Crystal record: RbVCl6 (F-43m)

This crystal was modelled from KVCl6 (F-43m; itself a constructed crystal) by replacing K by Rb.

How was it computed?
VASP relaxed the cell in HSE06, with PBE PAW potentials (Cl, V_sv, Rb_sv), a 500 eV cutoff, Gaussian smearing of 0.02 eV, 25% exact exchange screened at 0.2 1/Å, and energies, forces and stresses corrected to twice the k-points along each axis by r2SCAN's change. A copy was also relaxed with r2SCAN (VASP) and the machine-learned potential MACE-MPA-0.

Computing times, on virtual CPUs of a shared Intel Xeon server
Method | k-points | One run
HSE06 (VASP) | 3×3×3 | not given
r2SCAN (VASP) | 5×5×5 | not given
MS2 (GPAW) | 5×5×5 | 6.2 min on 2 CPUs
HSE12 (VASP) | 3×3×3 | not given
MACE-MPA-0 | n/a | under 1 s on 1 CPU
One run is the wall time to compute the 8-atom cell from scratch, at fixed geometry with those k-points, plus any analysis of its bands, orbitals and charges, which differs between methods. Semilocal runs correct the energies, forces and stresses of HSE06 (VASP) for a coarse k-mesh, and a single run's time leaves them out.

Where are the atoms?
data_RbVCl6
_symmetry_space_group_name_H-M 'F-43m'
_symmetry_Int_Tables_number 216
_cell_length_a 10.084
_cell_length_b 10.084
_cell_length_c 10.084
_cell_angle_alpha 90
_cell_angle_beta 90
_cell_angle_gamma 90
loop_
_atom_site_label
_atom_site_fract_x
_atom_site_fract_y
_atom_site_fract_z
Cl1 0.0271 0.25 0.25
Rb1 0 0 0
V1 0.25 0.25 0.25

What is known of its stability?
At 0 K, PBEsol in the program VASP finds no imaginary vibration at the zone centre, though MACE-MPA-0 finds a vibration that is very soft or unstable.

What does the calculation predict?
Property | HSE06 | r2SCAN | MACE-MPA-0
Band gap (eV) | 2.07 | 1.02 | n/a
Formation energy (eV/atom) | −1.308 | −1.471 | −1.384
Volume per atom (Å³) | 32.05 | 29.70 | 32.24
Bulk modulus (GPa) | n/a | n/a | 5
Shear modulus (GPa) | n/a | n/a | 2
Debye temperature from elasticity (K) | n/a | n/a | 102

In HSE06 the gap is nearly direct; the valence edge is mainly Cl p.